Relaxed structures: Ti2FeCoSb2

One point defect at a time was put into Ti2FeCoSb2: Sb-on-Co antisite; Sb vacancy (next to 1 Co and 3 Fe). The perfect cell has 24 atoms. Its lattice was held, and the atoms relaxed.

Ti2FeCoSb2 (R3m), spin-polarized, relaxed in r2SCAN+rVV10 (doubtful):
{"group": "R3m", "cell": {"a": 4.158, "c": 20.537}, "sites": [["Co", "3a", 0, 0, 0.3755], ["Fe", "3a", 0, 0, 0.8746], ["Sb", "3a", 0, 0, 0.2523], ["Sb", "3a", 0, 0, 0.7499], ["Ti", "3a", 0, 0, 0.0017], ["Ti", "3a", 0, 0, 0.4995]]}

A neutral Sb-on-Co antisite in Ti2FeCoSb2 (R3m), 24-atom cell, spin-polarized, relaxed in r2SCAN:
{"group": "R3m", "cell": {"a": 8.344, "c": 20.611}, "sites": [["Co", "9b", 0.1692, 0.3383, 0.4598], ["Fe", "3a", 0, 0, 0.6237], ["Fe", "9b", 0.0038, 0.5019, 0.6222], ["Sb", "3a", 0, 0, 0.1264], ["Sb", "3a", 0, 0, 0.2652], ["Sb", "3a", 0, 0, 0.7467], ["Sb", "9b", 0.0054, 0.5027, 0.2506], ["Sb", "9b", 0.1884, 0.3767, 0.0764], ["Ti", "3a", 0, 0, 0.505], ["Ti", "3a", 0, 0, 0.9887], ["Ti", "9b", 0.0333, 0.5166, 0.5047], ["Ti", "9b", 0.1737, 0.3473, 0.3298]]}

A neutral Sb-on-Co antisite in Ti2FeCoSb2 (R3m), 24-atom cell, spin-polarized, relaxed in PBEsol:
{"group": "R3m", "cell": {"a": 8.244, "c": 20.335}, "sites": [["Co", "9b", 0.1692, 0.3384, 0.4597], ["Fe", "3a", 0, 0, 0.6238], ["Fe", "9b", 0.004, 0.502, 0.6221], ["Sb", "3a", 0, 0, 0.1265], ["Sb", "3a", 0, 0, 0.2652], ["Sb", "3a", 0, 0, 0.7466], ["Sb", "9b", 0.0059, 0.503, 0.2507], ["Sb", "9b", 0.1881, 0.3761, 0.0765], ["Ti", "3a", 0, 0, 0.5047], ["Ti", "3a", 0, 0, 0.9889], ["Ti", "9b", 0.0337, 0.5168, 0.5046], ["Ti", "9b", 0.1735, 0.3469, 0.33]]}

A neutral Sb-on-Co antisite in Ti2FeCoSb2 (R3m), 24-atom cell, spin-polarized, relaxed in r2SCAN+rVV10:
{"group": "R3m", "cell": {"a": 8.316, "c": 20.537}, "sites": [["Co", "9b", 0.0047, 0.5023, 0.8737], ["Fe", "3a", 0, 0, 0.3762], ["Fe", "9b", 0.1685, 0.337, 0.7111], ["Sb", "3a", 0, 0, 0.2533], ["Sb", "3a", 0, 0, 0.7349], ["Sb", "3a", 0, 0, 0.8734], ["Sb", "9b", 0.0424, 0.5212, 0.2568], ["Sb", "9b", 0.1694, 0.3389, 0.0827], ["Ti", "3a", 0, 0, 0.0112], ["Ti", "3a", 0, 0, 0.4952], ["Ti", "9b", 0.0138, 0.5069, 0.0035], ["Ti", "9b", 0.1834, 0.3667, 0.8286]]}

A neutral Sb vacancy (next to 1 Co and 3 Fe) in Ti2FeCoSb2 (R3m), 24-atom cell, spin-polarized, relaxed in r2SCAN (doubtful):
{"group": "R3m", "cell": {"a": 8.344, "c": 20.611}, "sites": [["Co", "3a", 0, 0, 0.1143], ["Co", "9b", 0.1682, 0.3363, 0.4606], ["Fe", "3a", 0, 0, 0.6274], ["Fe", "9b", 0.1952, 0.3905, 0.9536], ["Sb", "3a", 0, 0, 0.7535], ["Sb", "9b", 0.1667, 0.3334, 0.5834], ["Sb", "9b", 0.1714, 0.3428, 0.0828], ["Ti", "3a", 0, 0, 0.5035], ["Ti", "3a", 0, 0, 0.9995], ["Ti", "9b", 0.1686, 0.3372, 0.8292], ["Ti", "9b", 0.1751, 0.3501, 0.3369]]}

A neutral Sb vacancy (next to 1 Co and 3 Fe) in Ti2FeCoSb2 (R3m), 24-atom cell, spin-polarized, relaxed in PBEsol:
{"group": "R3m", "cell": {"a": 8.244, "c": 20.335}, "sites": [["Co", "3a", 0, 0, 0.1146], ["Co", "9b", 0.1682, 0.3363, 0.4611], ["Fe", "3a", 0, 0, 0.6263], ["Fe", "9b", 0.206, 0.412, 0.9519], ["Sb", "3a", 0, 0, 0.7525], ["Sb", "9b", 0.1684, 0.3368, 0.5847], ["Sb", "9b", 0.1723, 0.3445, 0.082], ["Ti", "3a", 0, 0, 0.0006], ["Ti", "3a", 0, 0, 0.5049], ["Ti", "9b", 0.1691, 0.3382, 0.8313], ["Ti", "9b", 0.1722, 0.3444, 0.3353]]}

A neutral Sb vacancy (next to 1 Co and 3 Fe) in Ti2FeCoSb2 (R3m), 24-atom cell, spin-polarized, relaxed in r2SCAN+rVV10 (doubtful):
{"group": "R3m", "cell": {"a": 8.316, "c": 20.537}, "sites": [["Co", "3a", 0, 0, 0.3857], ["Co", "9b", 0.0028, 0.5014, 0.3726], ["Fe", "3a", 0, 0, 0.8726], ["Fe", "9b", 0.0643, 0.5322, 0.8803], ["Sb", "3a", 0, 0, 0.7463], ["Sb", "9b", 0.0007, 0.5003, 0.2497], ["Sb", "9b", 0.0099, 0.5049, 0.7507], ["Ti", "3a", 0, 0, 0.5005], ["Ti", "3a", 0, 0, 0.9962], ["Ti", "9b", 0.0047, 0.5024, 0.0039], ["Ti", "9b", 0.0166, 0.5083, 0.4965]]}
